Relaxed point defects in Cd2Ge2As3P (C2)

Each is one defect in a periodic cell, named by the atoms that it adds and removes. Nearby atoms may have rearranged, and its site needn't be the most stable one. Unless it was free, the lattice is the bulk crystal's, which may come from another functional.

One P vacancy (As18Cd12Ge12P5, charge +3), relaxed in r2SCAN+rVV10:
47
Lattice="-3.5676 8.8811 -5.2092 3.5676 8.8811 5.2092 5.4028 0 -10.4432" pbc="T T T"
As 3.034 10.401 -11.862
As 3.017 4.442 -11.819
Cd 1.004 8.835 -11.195
As 5.393 1.707 -10.428
Cd 3.47 6.221 -10.001
Cd 3.575 11.828 -9.736
As 1.491 7.469 -8.973
Ge 6.33 2.868 -8.598
Ge 5.952 9 -8.457
Ge 5.955 14.861 -8.411
P 4.054 10.207 -7.837
P 4.053 16.075 -7.838
Ge 2.151 14.862 -7.262
Ge 2.155 9.002 -7.214
Ge 1.777 2.871 -7.075
As 6.615 7.469 -6.695
As 0.27 10.433 -6.691
As 0.257 4.593 -6.645
Cd -1.672 8.838 -5.933
Cd 4.532 11.826 -5.937
Cd 4.637 6.211 -5.679
As 2.661 13.55 -5.278
As 2.714 1.706 -5.247
As 2.572 7.674 -5.231
Cd 0.841 11.812 -4.553
Cd 7.105 8.84 -4.475
Cd 0.76 5.928 -4.438
As 5.089 4.443 -3.854
As 5.071 10.402 -3.809
As -1.205 7.485 -3.743
Ge 3.192 3.05 -3.272
Ge 3.172 8.96 -3.261
Ge 3.179 14.873 -3.318
P 1.353 4.297 -2.616
P 1.352 10.262 -2.615
P 1.352 16.123 -2.615
Ge -0.487 3.052 -1.961
Ge -0.469 8.962 -1.971
Ge -0.476 14.874 -1.911
As 3.907 7.485 -1.487
Cd 1.947 5.923 -0.79
Cd 1.865 11.812 -0.679
As 0.138 7.678 -0.002
As 0.044 13.55 0.047
Cd 4.376 8.839 0.703
As 2.448 4.59 1.418
As 2.432 10.434 1.46

One P vacancy (As18Cd12Ge12P5, charge -3), loosely relaxed in r2SCAN+rVV10:
47
Lattice="-3.5676 8.8811 -5.2092 3.5676 8.8811 5.2092 5.4028 0 -10.4432" pbc="T T T"
As 3.056 10.378 -11.919
As 3.107 4.56 -11.669
Cd 0.956 8.988 -11.15
As 5.385 7.512 -10.406
As 5.361 13.576 -10.372
As 5.479 1.869 -10.286
Cd 3.442 11.778 -9.733
Cd 3.597 5.771 -9.162
As 1.492 7.477 -9.061
Ge 5.951 8.91 -8.483
Ge 5.94 14.876 -8.357
Ge 5.689 3.311 -8.179
P 4.053 10.158 -7.837
P 4.053 16.166 -7.835
Ge 2.418 3.304 -7.492
Ge 2.165 14.875 -7.317
Ge 2.155 8.908 -7.193
As 0.335 10.452 -6.68
As 6.617 7.479 -6.615
Cd 4.513 5.774 -6.514
Cd -1.697 8.938 -5.874
Cd 4.663 11.779 -5.942
As 2.625 1.865 -5.384
As 2.723 7.514 -5.267
As 2.744 13.576 -5.301
Cd 0.761 5.832 -4.594
Cd 7.152 8.988 -4.521
Cd 0.877 11.868 -4.505
As 4.998 4.56 -4.006
As -1.167 7.431 -3.756
As 5.05 10.378 -3.758
As -1.138 13.325 -3.664
Ge 3.211 3.027 -3.336
Ge 3.197 8.906 -3.314
Ge 3.195 14.917 -3.271
P 1.352 4.281 -2.615
P 1.352 10.176 -2.615
P 1.354 16.203 -2.614
Ge -0.488 14.918 -1.959
Ge -0.508 3.028 -1.895
Ge -0.494 8.906 -1.916
As 3.844 13.324 -1.566
As 3.872 7.432 -1.474
Cd 1.828 11.87 -0.726
Cd 1.946 5.833 -0.636
Cd 4.4 8.936 0.647
As 2.369 10.454 1.449

One P vacancy (As18Cd12Ge12P5, charge +1), loosely relaxed in r2SCAN+rVV10:
47
Lattice="-3.5676 8.8811 -5.2092 3.5676 8.8811 5.2092 5.4028 0 -10.4432" pbc="T T T"
As 2.921 10.47 -11.955
As 3.035 4.456 -11.8
Cd 0.982 8.884 -11.135
As 5.441 1.782 -10.371
As 5.392 13.551 -10.417
Cd 3.519 11.767 -9.777
Cd 3.602 5.864 -9.632
As 1.573 7.411 -8.988
Ge 5.931 8.961 -8.474
Ge 5.766 3.263 -8.438
Ge 5.94 14.857 -8.409
P 4.054 10.215 -7.837
P 4.052 16.114 -7.835
Ge 2.165 14.853 -7.262
Ge 2.341 3.262 -7.244
Ge 2.176 8.959 -7.208
As 0.279 4.499 -6.668
As 6.542 7.418 -6.692
As 0.288 10.421 -6.681
Cd 4.516 5.894 -6.011
Cd -1.69 8.872 -5.902
Cd 4.59 11.771 -5.899
As 2.667 1.784 -5.306
As 2.713 13.55 -5.254
As 2.679 7.657 -5.22
Cd 0.788 5.905 -4.521
Cd 7.126 8.884 -4.536
Cd 0.856 11.819 -4.53
As 5.075 4.452 -3.871
As -1.192 7.463 -3.755
As 5.182 10.469 -3.722
Ge 3.198 3.02 -3.286
Ge 3.207 14.875 -3.251
Ge 3.261 8.993 -3.241
P 1.35 4.304 -2.614
P 1.351 10.219 -2.613
P 1.354 16.17 -2.615
Ge -0.56 8.992 -1.988
Ge -0.501 14.875 -1.979
Ge -0.498 3.017 -1.946
As 3.895 7.463 -1.476
Cd 1.912 5.909 -0.709
Cd 1.848 11.823 -0.699
As 0.012 7.65 -0.009
Cd 4.398 8.87 0.67
As 2.426 4.5 1.435
As 2.418 10.421 1.445

One P vacancy (As18Cd12Ge12P5, charge -1), relaxed in r2SCAN+rVV10:
47
Lattice="-3.5676 8.8811 -5.2092 3.5676 8.8811 5.2092 5.4028 0 -10.4432" pbc="T T T"
As 2.995 10.464 -11.921
As 3.084 4.526 -11.744
Cd 0.987 8.935 -11.138
As 5.281 7.518 -10.361
As 5.364 13.584 -10.406
As 5.434 1.88 -10.279
Cd 3.486 11.804 -9.723
Cd 3.542 5.502 -9.23
As 1.592 7.386 -9.019
Ge 5.927 8.922 -8.478
Ge 5.936 14.882 -8.393
Ge 5.89 3.42 -8.304
P 4.055 10.189 -7.836
P 4.052 16.157 -7.835
Ge 2.208 3.404 -7.392
Ge 2.17 14.883 -7.273
Ge 2.179 8.92 -7.212
As 6.55 7.413 -6.664
As 0.322 10.426 -6.701
Cd 4.58 5.604 -6.354
Cd 4.631 11.812 -5.959
Cd -1.711 8.961 -5.852
As 2.681 1.882 -5.404
As 2.786 7.527 -5.306
As 2.746 13.582 -5.266
Cd 0.804 5.902 -4.552
Cd 7.129 8.943 -4.527
Cd 0.939 11.794 -4.518
As 5.035 4.514 -3.914
As -1.183 7.448 -3.759
As 5.099 10.452 -3.764
As -1.001 13.384 -3.762
Ge 3.201 3.03 -3.316
Ge 3.26 8.914 -3.299
Ge 3.177 14.94 -3.249
P 1.351 4.291 -2.614
P 1.347 10.113 -2.618
P 1.358 16.271 -2.62
Ge -0.459 14.938 -1.986
Ge -0.502 3.03 -1.919
Ge -0.565 8.916 -1.93
As 3.878 7.444 -1.472
As 3.705 13.377 -1.477
Cd 1.877 5.918 -0.676
Cd 1.762 11.793 -0.72
Cd 4.419 8.965 0.614
As 2.382 10.428 1.461

One P vacancy (As18Cd12Ge12P5, charge -2, atomic moments summing to 0.5 μB), relaxed in r2SCAN+rVV10:
47
Lattice="-3.5676 8.8811 -5.2092 3.5676 8.8811 5.2092 5.4028 0 -10.4432" pbc="T T T"
As 3.04 10.418 -11.922
As 3.1 4.551 -11.703
Cd 0.984 8.961 -11.143
As 5.315 7.504 -10.376
As 5.352 13.585 -10.39
As 5.452 1.878 -10.283
Cd 3.461 11.787 -9.725
Cd 3.564 5.597 -9.156
As 1.549 7.422 -9.041
Ge 5.937 8.911 -8.482
Ge 5.935 14.883 -8.376
Ge 5.821 3.37 -8.243
P 4.056 10.173 -7.835
P 4.052 16.168 -7.835
Ge 2.273 3.362 -7.45
Ge 2.169 14.883 -7.29
Ge 2.169 8.911 -7.205
As 0.331 10.438 -6.693
As 6.587 7.447 -6.638
Cd 4.557 5.686 -6.426
Cd 4.657 11.797 -5.954
Cd -1.708 8.96 -5.864
As 2.668 1.883 -5.404
As 2.752 7.516 -5.289
As 2.756 13.581 -5.285
Cd 0.779 5.868 -4.571
Cd 7.135 8.97 -4.523
Cd 0.925 11.826 -4.517
As 5.021 4.542 -3.957
As -1.178 7.442 -3.763
As 5.061 10.41 -3.762
As -1.049 13.356 -3.721
Ge 3.21 3.033 -3.327
Ge 3.223 8.9 -3.307
Ge 3.181 14.934 -3.26
P 1.352 4.285 -2.615
P 1.348 10.139 -2.617
P 1.356 16.248 -2.622
Ge -0.468 14.932 -1.977
Ge -0.508 3.03 -1.91
Ge -0.525 8.899 -1.922
As 3.872 7.439 -1.469
As 3.749 13.352 -1.516
Cd 1.901 5.881 -0.657
Cd 1.774 11.825 -0.719
Cd 4.419 8.967 0.62
As 2.374 10.438 1.452

One As vacancy (As17Cd12Ge12P6, charge -3), relaxed in r2SCAN+rVV10:
47
Lattice="-3.5676 8.8811 -5.2092 3.5676 8.8811 5.2092 5.4028 0 -10.4432" pbc="T T T"
As 3.037 4.498 -11.903
Cd 1.405 9.399 -11.17
As 5.189 13.453 -10.432
Cd 3.275 11.279 -10.171
Cd 3.521 5.99 -9.75
As 1.475 7.558 -9.102
As 1.732 13.315 -9.015
Ge 5.934 8.922 -8.461
Ge 5.911 14.877 -8.494
Ge 5.839 2.715 -8.103
P 4.012 4.297 -7.89
P 4.073 10.215 -7.862
P 4.197 16.285 -7.701
Ge 2.141 3.114 -7.195
Ge 2.213 8.945 -7.218
Ge 2.257 14.985 -7.22
As 0.324 10.411 -6.691
As 0.246 4.545 -6.645
As 6.605 7.442 -6.648
Cd 4.597 5.847 -5.943
Cd -1.698 8.851 -5.856
Cd 4.596 11.831 -5.946
As 2.701 13.591 -5.258
As 2.671 1.746 -5.241
As 2.74 7.617 -5.229
Cd 0.794 5.983 -4.475
Cd 7.245 8.897 -4.535
Cd 0.787 11.87 -4.516
As 5.168 10.416 -3.778
As -1.188 7.514 -3.642
Ge 3.286 3.093 -3.283
Ge 3.263 8.991 -3.254
Ge 3.227 14.923 -3.271
P 1.357 10.164 -2.697
P 1.379 4.305 -2.628
P 1.332 16.122 -2.588
Ge -0.503 3.013 -2.006
Ge -0.535 14.812 -1.989
Ge -0.729 9.287 -1.827
As 3.86 7.438 -1.444
Cd 1.77 11.853 -0.813
Cd 1.858 5.833 -0.616
As 0.079 1.804 0.016
As 0.038 7.665 -0.04
Cd 4.368 8.879 0.708
As 2.357 10.437 1.377
As 2.262 4.353 1.555

One As vacancy (As17Cd12Ge12P6, charge +1), loosely relaxed in r2SCAN+rVV10:
47
Lattice="-3.5676 8.8811 -5.2092 3.5676 8.8811 5.2092 5.4028 0 -10.4432" pbc="T T T"
As 3.022 4.49 -11.861
Cd 1.047 8.912 -11.156
As 5.443 1.731 -10.366
Cd 3.598 5.898 -9.71
Cd 3.548 11.969 -9.622
As 1.576 7.464 -9.015
Ge 5.968 8.962 -8.489
Ge 5.941 14.849 -8.478
Ge 5.967 2.787 -8.146
P 4.068 4.23 -7.851
P 4.041 10.198 -7.913
P 4.114 16.191 -7.872
Ge 2.177 3.068 -7.21
Ge 2.17 8.979 -7.21
Ge 2.201 14.961 -7.196
As 0.31 4.53 -6.672
As 6.561 7.477 -6.668
As 0.288 10.423 -6.655
Cd 4.534 5.911 -6.031
Cd -1.755 8.863 -5.958
Cd 4.579 11.813 -5.977
As 2.702 13.561 -5.269
As 2.779 1.739 -5.247
As 2.701 7.667 -5.225
Cd 7.094 8.933 -4.561
Cd 0.829 5.958 -4.528
Cd 0.761 11.924 -4.522
As 5.063 4.591 -3.805
As -1.202 7.493 -3.759
As 5.057 10.43 -3.781
Ge 3.228 14.879 -3.294
Ge 3.256 3.054 -3.244
Ge 3.192 8.971 -3.232
P 1.344 4.289 -2.661
P 1.261 10.224 -2.66
P 1.349 16.116 -2.648
Ge -0.551 14.887 -2.015
Ge -0.497 3.037 -1.924
Ge -0.588 8.976 -1.931
As 3.848 7.481 -1.425
Cd 1.921 11.798 -0.775
Cd 1.917 5.808 -0.719
As 0.037 13.542 -0.066
As 0.041 7.628 -0.007
Cd 4.429 8.917 0.705
As 2.419 10.453 1.447
As 2.248 4.439 1.518

One As vacancy (As17Cd12Ge12P6, charge -1), loosely relaxed in r2SCAN+rVV10:
47
Lattice="-3.5676 8.8811 -5.2092 3.5676 8.8811 5.2092 5.4028 0 -10.4432" pbc="T T T"
As 3.02 4.495 -11.869
Cd 1.562 9.498 -11.491
As 5.314 13.528 -10.432
Cd 3.516 11.523 -10.034
Cd 3.451 6.055 -9.753
As 1.446 7.683 -9.218
As 1.638 13.312 -9.075
Ge 5.984 8.9 -8.462
Ge 5.938 14.897 -8.451
Ge 5.694 2.818 -8.169
P 3.918 4.348 -7.921
P 4.075 10.173 -7.908
P 4.175 16.253 -7.727
Ge 2.174 8.948 -7.257
Ge 2.105 3.105 -7.191
Ge 2.271 14.914 -7.245
As 0.275 4.628 -6.675
As 0.317 10.418 -6.665
As 6.593 7.432 -6.636
Cd 4.544 5.88 -5.978
Cd 4.577 11.815 -5.974
Cd -1.691 8.824 -5.879
As 2.824 1.712 -5.288
As 2.658 13.535 -5.265
As 2.701 7.646 -5.244
Cd 0.776 6.02 -4.459
Cd 7.126 8.888 -4.511
Cd 0.776 11.79 -4.445
As 5.048 10.408 -3.764
As -1.2 7.576 -3.595
As -1.313 13.166 -3.601
Ge 3.241 14.941 -3.358
Ge 3.257 3.053 -3.275
Ge 3.167 8.945 -3.216
P 1.355 4.292 -2.65
P 1.337 16.115 -2.628
P 1.285 10.183 -2.523
Ge -0.508 3.02 -1.958
Ge -0.542 14.821 -1.995
Ge -0.709 9.129 -1.636
As 3.873 7.369 -1.469
Cd 1.874 11.912 -0.737
Cd 1.946 5.713 -0.606
As 0.038 1.734 0.04
As 0.131 7.542 0.034
Cd 4.44 8.87 0.65
As 2.423 10.432 1.411

One As vacancy (As17Cd12Ge12P6, charge -2, atomic moments summing to 0.5 μB), loosely relaxed in r2SCAN+rVV10:
47
Lattice="-3.5676 8.8811 -5.2092 3.5676 8.8811 5.2092 5.4028 0 -10.4432" pbc="T T T"
As 3.026 4.5 -11.881
Cd 1.576 9.539 -11.394
As 5.261 13.481 -10.425
Cd 3.405 11.432 -10.073
Cd 3.449 6.058 -9.759
As 1.427 7.663 -9.191
As 1.672 13.326 -9.039
Ge 5.962 8.9 -8.456
Ge 5.923 14.884 -8.472
Ge 5.715 2.792 -8.166
P 3.934 4.345 -7.923
P 4.08 10.188 -7.879
P 4.197 16.274 -7.7
Ge 2.115 3.108 -7.188
Ge 2.189 8.945 -7.247
Ge 2.268 14.954 -7.22
As 0.256 4.588 -6.661
As 0.321 10.417 -6.678
As 6.599 7.43 -6.63
Cd 4.561 5.86 -5.966
Cd 4.585 11.823 -5.959
Cd -1.688 8.833 -5.869
As 2.777 1.717 -5.278
As 2.671 13.553 -5.258
As 2.711 7.625 -5.245
Cd 0.781 5.997 -4.465
Cd 7.179 8.887 -4.51
Cd 0.778 11.816 -4.473
As 5.106 10.412 -3.769
As -1.193 7.538 -3.618
As -1.313 13.179 -3.61
Ge 3.268 3.068 -3.284
Ge 3.236 14.934 -3.32
Ge 3.214 8.96 -3.242
P 1.365 4.293 -2.64
P 1.322 10.162 -2.604
P 1.328 16.113 -2.609
Ge -0.511 3.019 -1.982
Ge -0.541 14.808 -1.982
Ge -0.703 9.175 -1.71
As 3.867 7.402 -1.454
Cd 1.832 11.871 -0.771
Cd 1.923 5.746 -0.603
As 0.05 1.761 0.019
As 0.103 7.576 0.009
Cd 4.421 8.88 0.677
As 2.395 10.427 1.4

One As vacancy (As17Cd12Ge12P6, charge -4, atomic moments summing to 0.5 μB), relaxed in r2SCAN+rVV10:
47
Lattice="-3.5676 8.8811 -5.2092 3.5676 8.8811 5.2092 5.4028 0 -10.4432" pbc="T T T"
As 3.043 4.503 -11.931
Cd 1.479 9.3 -11.231
As 5.197 13.485 -10.441
Cd 3.3 11.316 -10.26
Cd 3.526 5.957 -9.744
As 1.476 7.532 -9.088
As 1.707 13.273 -9.011
Ge 5.92 8.908 -8.464
Ge 5.927 14.904 -8.523
Ge 5.952 2.755 -7.931
P 4.028 4.285 -7.867
P 4.052 10.225 -7.911
P 4.165 16.254 -7.713
Ge 2.151 3.105 -7.187
Ge 2.207 8.946 -7.226
Ge 2.237 14.954 -7.239
As 0.322 10.407 -6.67
As 6.612 7.455 -6.628
Cd 4.594 11.844 -5.986
Cd 4.612 5.832 -5.928
Cd -1.725 8.883 -5.82
As 2.734 1.698 -5.268
As 2.762 7.629 -5.242
As 2.7 13.593 -5.248
Cd 0.805 5.989 -4.486
Cd 7.263 8.926 -4.512
Cd 0.784 11.877 -4.482
As 5.161 10.439 -3.797
As -1.161 7.521 -3.633
Ge 3.271 3.054 -3.292
Ge 3.239 9.023 -3.267
Ge 3.223 14.917 -3.246
P 1.365 4.274 -2.657
P 1.295 10.136 -2.679
P 1.34 16.161 -2.582
Ge -0.501 2.981 -1.973
Ge -0.52 14.84 -2.01
Ge -0.866 9.296 -1.786
As 3.859 7.454 -1.472
As 3.797 13.392 -1.414
Cd 1.733 11.824 -0.804
Cd 1.86 5.86 -0.684
As 0.012 7.663 -0.044
As 0.106 1.86 0.124
Cd 4.383 8.891 0.683
As 2.349 10.421 1.383
As 2.26 4.419 1.509

One Cd vacancy (As18Cd11Ge12P6, charge -2), relaxed in r2SCAN+rVV10:
47
Lattice="-3.5676 8.8811 -5.2092 3.5676 8.8811 5.2092 5.4028 0 -10.4432" pbc="T T T"
As 3.025 4.51 -11.89
As 2.699 10.219 -11.896
As 5.392 1.725 -10.413
As 5.375 7.641 -10.446
As 5.33 13.536 -10.441
Cd 3.425 11.715 -9.854
Cd 3.347 6.053 -9.731
As 1.345 7.708 -9.247
Ge 5.956 8.972 -8.475
Ge 5.86 14.893 -8.466
Ge 5.887 3.045 -8.404
P 3.996 4.352 -7.895
P 4.062 10.215 -7.843
P 4.151 16.187 -7.563
Ge 2.161 8.927 -7.272
Ge 2.241 14.896 -7.217
Ge 2.206 3.04 -7.128
As 0.319 4.518 -6.679
As 6.621 7.507 -6.62
As 0.344 10.442 -6.648
Cd 4.605 5.917 -5.956
Cd -1.675 8.89 -5.925
Cd 4.583 11.848 -5.936
As 3.05 1.643 -5.293
As 2.705 7.646 -5.243
As 2.673 13.549 -5.212
Cd 0.828 5.915 -4.504
Cd 0.798 11.843 -4.468
Cd 7.147 8.819 -4.329
As 5.101 4.499 -3.783
As -1.189 7.434 -3.77
As 5.109 10.434 -3.764
Ge 3.223 3.016 -3.281
Ge 3.287 14.932 -3.289
Ge 3.226 8.975 -3.244
P 1.363 4.276 -2.604
P 1.323 10.202 -2.583
P 1.367 16.127 -2.625
Ge -0.519 3.034 -1.966
Ge -0.62 9.011 -1.968
Ge -0.519 14.897 -1.972
As 3.908 7.463 -1.446
Cd 1.881 5.944 -0.716
Cd 1.869 11.872 -0.706
Cd 4.603 8.955 0.651
As 2.47 10.406 1.415
As 2.351 4.505 1.458

One Ge vacancy (As18Cd12Ge11P6, charge -4), loosely relaxed in r2SCAN+rVV10:
47
Lattice="-3.5676 8.8811 -5.2092 3.5676 8.8811 5.2092 5.4028 0 -10.4432" pbc="T T T"
As 3.004 10.57 -12.271
As 3.076 4.487 -11.891
Cd 1.204 9.027 -11.172
As 5.275 13.62 -10.48
As 5.541 2.034 -10.189
Cd 3.433 11.675 -9.936
Cd 3.608 5.783 -9.578
As 1.581 7.474 -9.018
Ge 5.927 8.939 -8.469
Ge 5.928 14.865 -8.48
P 4.057 10.242 -7.86
P 4.198 4.036 -7.838
P 4.089 16.175 -7.812
Ge 2.19 3.172 -7.186
Ge 2.187 8.986 -7.193
Ge 2.215 14.891 -7.234
As 6.628 7.5 -6.635
As 0.31 10.435 -6.624
Cd 4.578 5.839 -6.107
Cd 4.625 11.847 -5.909
Cd -1.852 9.011 -5.824
As 2.692 1.724 -5.244
As 2.754 7.63 -5.237
As 2.689 13.574 -5.216
Cd 7.321 9.021 -4.55
Cd 0.831 5.922 -4.515
Cd 0.645 11.986 -4.446
As 5.103 4.485 -3.831
As -1.165 7.45 -3.756
As 5.139 10.417 -3.735
Ge 3.221 3.035 -3.253
Ge 3.229 14.952 -3.25
Ge 3.221 8.988 -3.249
P 1.291 10.166 -2.652
P 1.339 4.271 -2.624
P 1.396 16.235 -2.573
Ge -0.503 14.907 -2.13
Ge -0.476 2.919 -1.92
Ge -0.621 8.955 -1.882
As 3.859 7.414 -1.472
As 3.77 13.391 -1.448
Cd 1.707 11.863 -0.765
Cd 1.992 5.728 -0.565
As 0.06 7.555 0.02
Cd 4.374 8.887 0.671
As 2.349 10.439 1.377
As 2.09 4.355 1.646

One Ge vacancy (As18Cd12Ge11P6, charge -3, atomic moments summing to 0.6 μB), relaxed in r2SCAN+rVV10:
47
Lattice="-3.5676 8.8811 -5.2092 3.5676 8.8811 5.2092 5.4028 0 -10.4432" pbc="T T T"
As 3.025 10.629 -12.256
As 3.061 4.485 -11.878
Cd 1.162 9.054 -11.174
As 5.301 13.604 -10.436
As 5.534 2.04 -10.218
Cd 3.45 11.686 -9.902
Cd 3.584 5.784 -9.583
As 1.571 7.488 -9.047
Ge 5.937 8.936 -8.466
Ge 5.942 14.885 -8.456
P 4.052 10.217 -7.852
P 4.183 4.049 -7.845
P 4.094 16.197 -7.825
Ge 2.184 3.162 -7.211
Ge 2.163 8.977 -7.197
Ge 2.213 14.912 -7.231
As 6.611 7.476 -6.631
As 0.28 10.427 -6.632
Cd 4.572 5.838 -6.104
Cd -1.877 8.994 -5.854
Cd 4.614 11.83 -5.914
As 2.688 1.752 -5.244
As 2.745 7.634 -5.237
As 2.694 13.577 -5.234
Cd 7.316 9.025 -4.573
Cd 0.83 5.932 -4.51
Cd 0.701 11.934 -4.461
As 5.118 4.504 -3.836
As -1.165 7.475 -3.762
As 5.141 10.405 -3.747
Ge 3.241 14.929 -3.26
Ge 3.229 3.057 -3.247
Ge 3.232 8.972 -3.244
P 1.33 4.268 -2.611
P 1.318 10.166 -2.641
P 1.391 16.183 -2.581
Ge -0.512 14.865 -2.071
Ge -0.495 2.917 -1.929
Ge -0.608 8.985 -1.893
As 3.857 7.417 -1.445
As 3.784 13.394 -1.443
Cd 1.74 11.863 -0.759
Cd 1.935 5.755 -0.581
As 0.032 7.566 0.024
Cd 4.389 8.881 0.695
As 2.359 10.435 1.37
As 2.162 4.318 1.63

One interstitial P atom (As18Cd12Ge12P7, charge +1), loosely relaxed in r2SCAN+rVV10:
49
Lattice="-3.5676 8.8811 -5.2092 3.5676 8.8811 5.2092 5.4028 0 -10.4432" pbc="T T T"
As 2.903 10.444 -11.897
Cd 1.156 8.647 -11.066
Cd 4.193 6.121 -10.553
As 5.274 13.529 -10.522
As 5.257 1.782 -10.446
Cd 3.513 11.746 -9.692
P 2.55 5.189 -8.957
As 1.547 13.317 -8.956
As 1.574 7.313 -8.748
Ge 5.899 14.901 -8.649
Ge 5.733 3.118 -8.457
Ge 5.868 9.022 -8.382
P 4.066 16.094 -7.842
P 4.069 10.307 -7.671
P 3.833 4.276 -7.482
Ge 2.175 14.887 -7.21
Ge 2.237 9.007 -7.056
As 6.624 13.346 -6.963
Ge 2.08 2.808 -6.948
As 6.511 7.454 -6.66
As 0.27 10.364 -6.646
Cd -1.821 8.949 -5.906
Cd 4.558 6.026 -5.727
Cd 4.64 12.072 -5.733
As 2.59 13.627 -5.174
As 2.771 1.452 -5.071
As 2.645 7.676 -5.098
Cd 0.705 11.915 -4.581
Cd 0.78 5.911 -4.484
Cd 7.043 8.846 -4.493
As -1.19 7.51 -3.824
As 5.083 10.414 -3.724
Ge 3.255 2.969 -3.24
Ge 3.169 9.039 -3.191
Ge 3.092 14.831 -3.109
P 1.376 4.217 -2.674
P 1.313 10.362 -2.695
P 1.241 16.096 -2.509
Ge -0.496 2.983 -2.093
Ge -0.567 9.129 -2.109
Ge -0.653 14.856 -2.013
As 3.887 7.47 -1.467
As 3.826 13.288 -1.342
Cd 1.952 5.852 -0.832
Cd 1.774 11.825 -0.669
As 0.39 8.014 -0.17
Cd 4.345 8.747 0.763
As 2.214 4.518 1.402
As 2.382 10.339 1.411

One interstitial P atom (As18Cd12Ge12P7, charge +3), relaxed in r2SCAN+rVV10:
49
Lattice="-3.5676 8.8811 -5.2092 3.5676 8.8811 5.2092 5.4028 0 -10.4432" pbc="T T T"
As 2.983 10.497 -11.875
Cd 1.186 8.722 -11.192
As 5.353 1.731 -10.45
Cd 3.671 6.409 -10.494
Cd 3.605 11.84 -9.704
As 1.569 13.346 -9.004
As 1.512 7.328 -8.849
P 2.116 4.946 -8.613
Ge 5.795 3.081 -8.502
Ge 5.928 14.898 -8.525
Ge 5.928 9.053 -8.412
P 4.05 16.102 -7.87
P 4.062 10.27 -7.762
P 3.877 4.146 -7.488
Ge 2.143 14.908 -7.251
Ge 2.232 8.978 -7.107
Ge 2.165 2.569 -6.94
As 0.638 4.637 -6.807
As 6.531 13.324 -6.753
As 6.497 7.463 -6.685
As 0.313 10.368 -6.65
Cd -1.71 8.913 -5.865
Cd 4.543 5.995 -5.813
Cd 4.484 11.915 -5.777
As 2.515 13.586 -5.267
As 2.655 7.651 -5.153
As 2.818 1.392 -4.972
Cd 7.115 8.829 -4.556
Cd 0.794 5.947 -4.453
Cd 0.677 11.863 -4.537
As 5.116 10.332 -3.766
As -1.163 7.51 -3.736
Ge 2.911 14.92 -3.301
Ge 3.287 3.003 -3.214
Ge 3.207 8.973 -3.221
P 1.37 4.245 -2.677
P 1.418 10.352 -2.668
P 1.19 16.177 -2.516
Ge -0.489 3.051 -1.976
Ge -0.486 9.147 -2.035
Ge -0.647 14.869 -1.99
As 3.856 7.455 -1.456
Cd 1.899 5.861 -0.795
Cd 1.894 11.86 -0.701
As 0.263 7.898 -0.087
As 0.058 13.577 -0.056
Cd 4.276 8.808 0.73
As 2.254 4.517 1.419
As 2.407 10.464 1.455

One interstitial P atom (As18Cd12Ge12P7, charge -1), loosely relaxed in r2SCAN+rVV10:
49
Lattice="-3.5676 8.8811 -5.2092 3.5676 8.8811 5.2092 5.4028 0 -10.4432" pbc="T T T"
As 3.011 10.345 -11.874
Cd 0.977 8.765 -11.215
Cd 3.396 5.809 -9.825
Cd 3.598 11.8 -9.777
As 1.378 7.324 -9.003
Ge 6.015 14.975 -8.552
Ge 5.992 8.876 -8.544
Ge 5.898 3.094 -8.387
P 4.182 16.381 -8.2
P 4.063 10.047 -7.982
P 3.971 4.284 -7.869
Ge 2.482 14.927 -7.585
Ge 2.17 8.857 -7.266
Ge 2.141 3.057 -7.158
As 6.611 13.315 -6.825
As 6.541 7.488 -6.66
As 0.524 10.523 -6.65
As 0.349 4.504 -6.42
Cd 4.448 11.683 -6.158
Cd 4.517 5.95 -6.076
P 3.688 14.022 -5.881
Cd -1.542 9.188 -5.709
As 2.753 1.69 -5.22
As 2.756 7.664 -5.218
Cd 7.021 9.197 -4.733
As 1.811 14.011 -4.623
Cd 0.996 5.953 -4.36
Cd 0.974 11.623 -4.271
As 5.163 4.501 -4.013
As -1.034 7.486 -3.783
As 4.963 10.547 -3.803
As -1.128 13.324 -3.637
Ge 3.367 3.059 -3.282
Ge 3.343 8.856 -3.164
Ge 3.058 14.95 -2.838
P 1.531 4.278 -2.568
P 1.438 10.031 -2.435
P 1.319 16.368 -2.244
Ge -0.405 3.095 -2.071
Ge -0.501 8.871 -1.892
Ge -0.518 14.964 -1.895
As 4.142 7.302 -1.42
Cd 1.896 11.819 -0.668
Cd 2.05 5.848 -0.63
As 0.041 1.895 -0.006
As 0.023 7.457 0.009
As 0.042 13.576 0.002
Cd 4.527 8.772 0.777
As 2.484 10.341 1.418

One interstitial P atom (As18Cd12Ge12P7, charge -3), loosely relaxed in r2SCAN+rVV10:
49
Lattice="-3.5676 8.8811 -5.2092 3.5676 8.8811 5.2092 5.4028 0 -10.4432" pbc="T T T"
As 3.036 10.404 -11.944
Cd 0.827 9.039 -11.352
As 5.294 13.539 -10.526
As 5.298 7.444 -10.442
Cd 3.043 6.054 -9.866
Cd 3.456 11.777 -9.729
As 1.254 7.696 -9.034
P 3.179 3.679 -8.761
Ge 6.448 3.028 -8.663
Ge 5.888 8.834 -8.504
Ge 5.83 14.811 -8.541
P 5.021 4.728 -8.322
P 4.031 10.115 -7.864
P 3.971 16.118 -7.942
Ge 2.124 8.949 -7.162
Ge 2.182 14.823 -7.163
As 6.468 13.287 -6.746
Ge 2.478 4.107 -6.626
As 6.615 7.501 -6.615
As 0.335 10.472 -6.555
Cd 4.619 5.804 -5.961
Cd -1.666 8.86 -5.977
Cd 4.771 11.391 -5.776
As 2.533 1.878 -5.399
As 2.612 7.459 -5.293
As 3.142 13.621 -5.274
Cd 0.597 5.875 -4.51
Cd 6.904 9.064 -4.467
Cd 1.446 11.773 -4.522
As -0.595 13.298 -3.866
As -1.304 7.455 -3.76
As 5.063 4.437 -3.739
As 4.927 10.381 -3.375
Ge 3.188 2.924 -3.276
Ge 3.208 8.731 -3.319
Ge 3.128 14.929 -3.208
P 1.314 4.223 -2.66
P 1.347 9.991 -2.655
P 1.276 16.219 -2.696
Ge -0.552 2.994 -2.009
Ge -0.524 14.91 -2.043
Ge -0.558 8.866 -1.935
As 3.773 7.261 -1.452
As 3.6 13.395 -1.448
Cd 1.683 11.731 -0.818
Cd 1.798 5.687 -0.629
As 0.043 1.664 -0.024
Cd 4.323 8.908 0.537
As 2.291 10.378 1.376
